Relaxed structures from a DFT study of an adlayer of chd on Rh(111)

They can include metastable forms and reference structures, such as a clean host or a free molecule. Learned potentials proposed many of the starting structures, and made any amorphous part.

A slab (C30H40Rh64), relaxed in rev-vdW-DF2 with the first 32 atoms held:
134
Lattice="10.7803 0 0 -5.3901 9.336 0 0 0 25" pbc="T T F"
Rh 0 1.556 6
Rh 2.695 1.556 6
Rh 5.39 1.556 6
Rh 8.085 1.556 6
Rh -1.347 3.89 6
Rh 1.347 3.89 6
Rh 4.043 3.89 6
Rh 6.738 3.89 6
Rh -2.695 6.224 6
Rh 0 6.224 6
Rh 2.695 6.224 6
Rh 5.39 6.224 6
Rh -4.043 8.558 6
Rh -1.348 8.558 6
Rh 1.348 8.558 6
Rh 4.043 8.558 6
Rh 1.347 0.778 8.2
Rh 4.043 0.778 8.2
Rh 6.738 0.778 8.2
Rh 9.433 0.778 8.2
Rh 0 3.112 8.2
Rh 2.695 3.112 8.2
Rh 5.39 3.112 8.2
Rh 8.085 3.112 8.2
Rh -1.347 5.446 8.2
Rh 1.347 5.446 8.2
Rh 4.043 5.446 8.2
Rh 6.738 5.446 8.2
Rh -2.695 7.78 8.2
Rh 0 7.78 8.2
Rh 2.695 7.78 8.2
Rh 5.39 7.78 8.2
Rh 0.001 0.003 10.377
Rh 2.676 0.004 10.377
Rh 5.377 0 10.365
Rh 8.089 0.004 10.352
Rh -1.343 2.329 10.376
Rh 1.34 2.338 10.377
Rh 4.041 2.327 10.404
Rh 6.746 2.341 10.37
Rh 0.005 4.659 10.367
Rh 2.705 4.662 10.382
Rh 5.387 4.655 10.381
Rh 8.078 4.665 10.412
Rh -1.367 7.001 10.364
Rh 1.338 7 10.355
Rh 4.047 6.991 10.363
Rh 6.735 6.999 10.378
Rh 2.682 1.552 12.536
Rh -1.38 3.903 12.533
Rh 5.381 6.223 12.505
Rh -0.028 6.288 12.52
Rh 1.342 8.548 12.497
Rh -1.348 8.568 12.517
Rh 4.027 8.581 12.515
Rh 8.077 1.525 12.599
Rh 5.382 1.553 12.564
Rh 6.707 3.884 12.631
Rh 1.258 3.985 12.601
Rh 2.705 6.298 12.572
Rh -4.074 8.555 12.644
Rh -0.01 1.5 12.655
Rh 4.01 3.879 12.687
Rh -2.684 6.262 12.671
H -1.114 3.369 14.246
H 2.107 4.224 14.244
H 1.74 2.138 14.262
C 0.038 3.576 14.342
H 6.158 1.302 14.367
C 7.217 1.79 14.449
H 6.455 5.951 14.422
C 3.194 4.446 14.535
C 3.339 5.926 14.519
C 0.631 2.224 14.569
C 7.032 3.262 14.617
H 4.428 6.147 14.572
C -3.433 6.627 14.592
C -3.899 8.047 14.664
H 7.997 3.743 14.834
H -3.052 8.702 14.95
H -0.429 5.47 15.301
C 0.086 4.526 15.536
H 1.56 6.67 15.516
H 8.449 0.281 15.553
H 5.193 2.908 15.592
C 2.651 6.685 15.646
H 5.118 7.253 15.591
H 2.941 7.744 15.614
C 7.841 1.181 15.654
C 5.799 8.095 15.739
H 5.182 9.002 15.736
C 6.101 3.487 15.781
H 1.12 4.767 15.773
H 3.23 2.74 15.947
C 3.255 3.829 15.872
H 5.811 4.537 15.924
H -2.18 5.36 15.938
C -2.85 6.21 15.889
C 0.639 1.771 15.957
H 3.633 0.716 16.189
H 1.233 0.89 16.178
H 0.16 8.537 16.216
H -1.579 3.728 16.718
C -0.485 3.838 16.789
C 7.634 1.748 16.857
C 0.141 2.494 16.981
C 3.175 4.573 16.994
C 3.05 6.068 17.011
C -3.236 6.805 17.035
C 4.102 0.443 17.139
C 6.762 2.95 17.076
C -4.278 7.886 17.1
C -0.23 8.949 17.15
H 4.003 6.511 17.358
H -3.808 8.823 17.448
H 7.347 3.752 17.565
H 8.112 1.312 17.742
H -0.299 4.479 17.671
H 5.974 2.693 17.808
H 2.306 6.353 17.776
H 5.757 7.635 17.879
H 0.25 2.115 18.003
H 3.158 4.065 17.964
H -2.803 6.466 17.983
H 2.548 1.347 18.345
C 3.606 1.053 18.425
H 1.424 8.173 18.383
C 0.429 8.622 18.41
H 4.163 1.994 18.614
C 3.817 0.102 19.607
H -2.308 8.608 19.556
C -0.184 8.853 19.587
H 0.289 8.571 20.53
H 3.624 0.625 20.556

A slab (C30H40Rh64), relaxed in rev-vdW-DF2 with the first 32 atoms held:
134
Lattice="10.7803 0 0 -5.3901 9.336 0 0 0 25" pbc="T T F"
Rh 0 1.556 6
Rh 2.695 1.556 6
Rh 5.39 1.556 6
Rh 8.085 1.556 6
Rh -1.347 3.89 6
Rh 1.347 3.89 6
Rh 4.043 3.89 6
Rh 6.738 3.89 6
Rh -2.695 6.224 6
Rh 0 6.224 6
Rh 2.695 6.224 6
Rh 5.39 6.224 6
Rh -4.043 8.558 6
Rh -1.348 8.558 6
Rh 1.348 8.558 6
Rh 4.043 8.558 6
Rh 1.347 0.778 8.2
Rh 4.043 0.778 8.2
Rh 6.738 0.778 8.2
Rh 9.433 0.778 8.2
Rh 0 3.112 8.2
Rh 2.695 3.112 8.2
Rh 5.39 3.112 8.2
Rh 8.085 3.112 8.2
Rh -1.347 5.446 8.2
Rh 1.347 5.446 8.2
Rh 4.043 5.446 8.2
Rh 6.738 5.446 8.2
Rh -2.695 7.78 8.2
Rh 0 7.78 8.2
Rh 2.695 7.78 8.2
Rh 5.39 7.78 8.2
Rh 1.342 2.328 10.346
Rh -0.011 4.665 10.332
Rh 2.697 4.696 10.346
Rh 5.403 0.003 10.408
Rh 8.086 0.004 10.434
Rh 6.739 2.319 10.378
Rh 9.412 2.303 10.372
Rh 4.048 2.35 10.372
Rh 5.403 4.7 10.351
Rh 8.081 4.673 10.376
Rh -4.043 7.011 10.408
Rh -1.365 7.02 10.397
Rh 1.34 7.03 10.392
Rh 4.046 7.029 10.41
Rh -2.688 9.334 10.358
Rh 5.373 9.33 10.375
Rh 2.732 1.586 12.479
Rh -1.279 3.89 12.512
Rh 1.384 3.87 12.484
Rh 4.036 3.904 12.494
Rh 6.749 3.891 12.492
Rh 0.021 6.169 12.496
Rh -4.042 8.531 12.537
Rh 0.063 1.561 12.569
Rh 2.67 6.219 12.588
Rh -1.345 8.504 12.606
Rh 5.38 1.609 12.679
Rh 8.095 1.611 12.659
Rh -2.714 6.203 12.71
Rh 5.382 6.198 12.687
Rh 1.36 8.527 12.701
Rh 4.064 8.581 12.744
H 4.491 0.331 14.095
H 4.256 4.266 14.225
H -3.921 9.037 14.202
C 0.621 0.578 14.307
C -1.002 4.834 14.347
H 6.167 3.464 14.417
C 4.498 5.423 14.423
H -0.316 5.737 14.389
C 6.004 2.351 14.536
H 7.364 0.655 14.569
H 7.697 4.481 14.555
C -2.373 5.333 14.628
C 3.168 6.063 14.597
H 0.686 7.051 14.626
C -0.787 8.576 14.585
C 7.36 1.755 14.701
C 0.623 8.148 14.711
C 4.753 9.214 14.691
H 3.276 7.124 14.839
H 9.37 0.614 14.919
H 2.082 2.033 15.147
H -0.868 2.879 15.141
H 0.64 3.72 15.136
C -0.424 3.852 15.342
C 1.283 1.33 15.41
H 2.374 4.267 15.454
H 4.242 2.984 15.623
H 4.534 1.272 15.718
C 5.041 2.237 15.726
H 6.296 5.078 15.706
C 2.4 5.345 15.685
C 5.234 5.298 15.707
H 5.885 7.718 15.744
H -2.633 8.89 15.709
H 1.363 5.688 15.771
C -1.592 8.585 15.785
C 5.043 8.399 15.941
C 7.953 2.09 16.004
C -2.475 5.856 16.016
C 1.225 8.485 16.08
H 6.669 0.222 16.249
H 9.011 1.917 16.184
H 2.253 8.109 16.167
H -3.227 6.603 16.273
H 4.206 7.776 16.265
C 0.964 1.096 16.697
C -0.659 4.279 16.809
C 4.607 5.417 16.893
C -1.722 5.32 16.996
C 3.124 5.535 17.037
C -1.081 8.32 17.011
C 0.014 0.012 17.106
C 5.715 2.392 17.109
C 7.205 2.407 17.083
C 0.345 7.932 17.214
H 0.285 4.652 17.25
H 0.411 6.829 17.281
H -0.904 3.39 17.419
H 9.872 0.444 17.542
H 1.457 1.677 17.485
H 2.857 6.508 17.496
H 5.336 3.288 17.624
H 5.396 1.541 17.748
H 2.767 4.774 17.759
H 5.207 5.405 17.81
H -1.747 8.349 17.881
H -4.923 8.755 17.924
H 7.71 2.56 18.044
H -1.873 5.674 18.023
H 0.719 8.312 18.182
